Relaxed structures from a DFT study of (CH3)3CNH adsorbed on Si-terminated Mo3Si(110)

They can include metastable forms and reference structures, such as a clean host or a free molecule. Learned potentials proposed many of the starting structures, and made any amorphous part.

A slab (C4H10Mo48NSi24), relaxed in rev-vdW-DF2 with the first 32 atoms held:
87
Lattice="11.9807 0 0 -3.9936 11.2955 0 0 0 25" pbc="T T F"
Si 5.99 0 6
Si 9.984 1.412 6
Si 1.997 2.824 6
Si 5.99 4.236 6
Si -1.997 5.648 6
Si 1.997 7.06 6
Si 5.99 8.472 6
Si -1.997 9.884 6
Mo 0.499 0.706 6.865
Mo 3.494 0.706 6.865
Mo -0.499 3.53 6.865
Mo 8.486 3.53 6.865
Mo 4.493 6.354 6.865
Mo 7.488 6.354 6.865
Mo 0.499 9.178 6.865
Mo 3.494 9.178 6.865
Mo 7.987 0.706 7.729
Mo 5.99 2.118 7.729
Mo 3.994 3.53 7.729
Mo 1.997 4.942 7.729
Mo 0 6.354 7.729
Mo -1.997 7.766 7.729
Mo 7.987 9.178 7.729
Mo 5.99 10.589 7.729
Mo 1.498 2.118 8.594
Mo 10.483 2.118 8.594
Mo 6.489 4.942 8.594
Mo 9.485 4.942 8.594
Mo 2.496 7.766 8.594
Mo 5.491 7.766 8.594
Mo -1.498 10.589 8.594
Mo 1.498 10.589 8.594
Si -0.001 0.012 9.428
Si 3.993 1.405 9.447
Si 8 2.836 9.441
Si -0.008 4.219 9.445
Si 3.996 5.655 9.439
Si 7.979 7.047 9.432
Si 0.008 8.487 9.436
Si 3.985 9.874 9.435
Mo 9.427 0.623 10.321
Mo 6.536 0.797 10.324
Mo 5.445 3.447 10.31
Mo 2.556 3.591 10.344
Mo 1.433 6.271 10.31
Mo -1.437 6.437 10.316
Mo -2.557 9.087 10.319
Mo 6.549 9.263 10.321
Mo 1.977 0.685 11.107
Mo -0.002 2.11 11.171
Mo 9.987 3.534 11.167
Mo 7.99 4.95 11.159
Mo 6 6.364 11.158
Mo 3.998 7.778 11.155
Mo 1.998 9.181 11.162
Mo -0.008 10.589 11.161
Mo 3.564 5.046 12.039
Mo 4.418 1.997 12.129
Mo 7.531 2.195 12.104
Mo 0.469 4.884 12.119
Mo 8.44 7.698 12.104
Mo -0.456 7.827 12.1
Mo 4.441 10.524 12.104
Mo 7.531 10.656 12.108
Si 6.033 0.065 12.7
Si 9.929 1.351 12.693
Si 1.985 2.881 12.748
Si 5.937 4.162 12.677
Si -1.944 5.709 12.691
Si 1.952 7 12.679
Si 6.038 8.541 12.692
Si -2.045 9.826 12.688
H 2.756 1.055 14.042
N 3.009 2.054 14.014
H 4.118 4.423 14.953
H 2.36 4.489 15.251
H 5.382 2.218 15.374
C 3.223 2.49 15.442
C 3.299 4.009 15.563
H 4.48 0.75 15.83
C 4.517 1.845 15.943
H 1.083 2.4 15.864
H 1.951 0.873 16.184
C 2.022 1.971 16.248
H 3.49 4.279 16.613
H 4.671 2.076 17.008
H 2.121 2.245 17.308

A slab (C4H10Mo48NSi24), relaxed in rev-vdW-DF2 with the first 32 atoms held:
87
Lattice="11.9807 0 0 -3.9936 11.2955 0 0 0 25" pbc="T T F"
Si 5.99 0 6
Si 9.984 1.412 6
Si 1.997 2.824 6
Si 5.99 4.236 6
Si -1.997 5.648 6
Si 1.997 7.06 6
Si 5.99 8.472 6
Si -1.997 9.884 6
Mo 0.499 0.706 6.865
Mo 3.494 0.706 6.865
Mo -0.499 3.53 6.865
Mo 8.486 3.53 6.865
Mo 4.493 6.354 6.865
Mo 7.488 6.354 6.865
Mo 0.499 9.178 6.865
Mo 3.494 9.178 6.865
Mo 7.987 0.706 7.729
Mo 5.99 2.118 7.729
Mo 3.994 3.53 7.729
Mo 1.997 4.942 7.729
Mo 0 6.354 7.729
Mo -1.997 7.766 7.729
Mo 7.987 9.178 7.729
Mo 5.99 10.589 7.729
Mo 1.498 2.118 8.594
Mo 10.483 2.118 8.594
Mo 6.489 4.942 8.594
Mo 9.485 4.942 8.594
Mo 2.496 7.766 8.594
Mo 5.491 7.766 8.594
Mo -1.498 10.589 8.594
Mo 1.498 10.589 8.594
Si 0.008 0.013 9.432
Si 3.991 1.404 9.439
Si 7.996 2.84 9.445
Si -0.013 4.223 9.441
Si 3.994 5.655 9.447
Si 7.989 7.048 9.428
Si 0.008 8.481 9.435
Si 3.985 9.868 9.436
Mo 9.424 0.623 10.316
Mo 6.554 0.789 10.31
Mo 5.431 3.469 10.343
Mo 2.542 3.613 10.31
Mo 1.451 6.263 10.324
Mo -1.44 6.436 10.321
Mo -2.555 9.092 10.32
Mo 6.551 9.268 10.319
Mo 6.01 6.375 11.106
Mo 1.987 0.696 11.158
Mo -0.003 2.111 11.159
Mo 9.98 3.526 11.167
Mo 7.988 4.949 11.171
Mo 4.002 7.766 11.16
Mo 1.996 9.174 11.162
Mo -0.005 10.578 11.155
Mo 4.424 2.014 12.038
Mo 7.518 2.175 12.121
Mo 0.456 4.866 12.105
Mo 3.568 5.065 12.13
Mo 8.443 7.699 12.108
Mo -0.448 7.832 12.104
Mo 4.449 10.528 12.1
Mo 7.534 10.657 12.104
Si 6.034 0.059 12.679
Si 9.931 1.351 12.692
Si 2.05 2.9 12.676
Si 6 4.174 12.749
Si -1.942 5.709 12.693
Si 1.954 6.996 12.7
Si 6.039 8.529 12.688
Si -2.044 9.814 12.692
N 4.985 5.021 14.009
H 5.251 6.017 14.021
H 3.661 2.789 15.038
H 5.418 2.533 15.212
C 4.79 4.613 15.447
H 2.671 5.112 15.451
C 4.56 3.112 15.586
H 6.94 4.474 15.791
H 3.738 6.477 15.872
C 3.589 5.392 15.99
H 6.258 6.092 16.112
C 6.069 5.01 16.2
H 4.418 2.864 16.648
H 3.448 5.179 17.06
H 5.981 4.764 17.268

A slab (C4H10Mo48NSi24), relaxed in rev-vdW-DF2 with the first 32 atoms held:
87
Lattice="11.9807 0 0 -3.9936 11.2955 0 0 0 25" pbc="T T F"
Si 5.99 0 6
Si 9.984 1.412 6
Si 1.997 2.824 6
Si 5.99 4.236 6
Si -1.997 5.648 6
Si 1.997 7.06 6
Si 5.99 8.472 6
Si -1.997 9.884 6
Mo 0.499 0.706 6.865
Mo 3.494 0.706 6.865
Mo -0.499 3.53 6.865
Mo 8.486 3.53 6.865
Mo 4.493 6.354 6.865
Mo 7.488 6.354 6.865
Mo 0.499 9.178 6.865
Mo 3.494 9.178 6.865
Mo 7.987 0.706 7.729
Mo 5.99 2.118 7.729
Mo 3.994 3.53 7.729
Mo 1.997 4.942 7.729
Mo 0 6.354 7.729
Mo -1.997 7.766 7.729
Mo 7.987 9.178 7.729
Mo 5.99 10.589 7.729
Mo 1.498 2.118 8.594
Mo 10.483 2.118 8.594
Mo 6.489 4.942 8.594
Mo 9.485 4.942 8.594
Mo 2.496 7.766 8.594
Mo 5.491 7.766 8.594
Mo -1.498 10.589 8.594
Mo 1.498 10.589 8.594
Si 0.009 0.016 9.445
Si 3.981 1.399 9.441
Si 7.987 2.831 9.447
Si 0.001 4.224 9.428
Si 4.002 5.657 9.435
Si 7.979 7.044 9.436
Si 0.008 8.484 9.432
Si 3.991 9.876 9.439
Mo 9.424 0.645 10.343
Mo 6.536 0.789 10.31
Mo 5.444 3.439 10.324
Mo 2.554 3.612 10.321
Mo 1.438 6.268 10.321
Mo -1.437 6.444 10.319
Mo -2.556 9.095 10.316
Mo 6.554 9.261 10.31
Mo 10.003 3.551 11.106
Mo 1.994 0.702 11.167
Mo 0.002 2.125 11.171
Mo 7.995 4.942 11.161
Mo 5.989 6.35 11.162
Mo 3.989 7.754 11.155
Mo 1.987 9.167 11.158
Mo -0.003 10.582 11.159
Mo 4.424 10.485 12.038
Mo 4.449 2.041 12.105
Mo 7.563 2.24 12.13
Mo 0.456 4.875 12.108
Mo 3.545 5.008 12.104
Mo 8.443 7.704 12.1
Mo -0.453 7.833 12.104
Mo 7.519 10.647 12.12
Si 6.044 0.075 12.676
Si 9.995 1.352 12.748
Si 2.052 2.885 12.693
Si 5.948 4.171 12.7
Si -1.948 5.705 12.688
Si 1.949 6.99 12.692
Si 6.035 8.531 12.679
Si -2.049 9.823 12.691
N 8.976 2.19 14.011
H 9.235 3.187 14.031
H 3.754 11.187 14.999
H 5.515 11.017 15.228
C 8.773 1.769 15.445
H 6.633 2.167 15.416
C 8.612 0.257 15.575
H 10.922 1.732 15.822
H 7.627 3.58 15.854
C 7.528 2.488 15.969
H 10.156 3.312 16.144
C 10.019 2.221 16.221
H 8.449 0.001 16.633
H 7.381 2.268 17.037
H 9.927 1.963 17.286
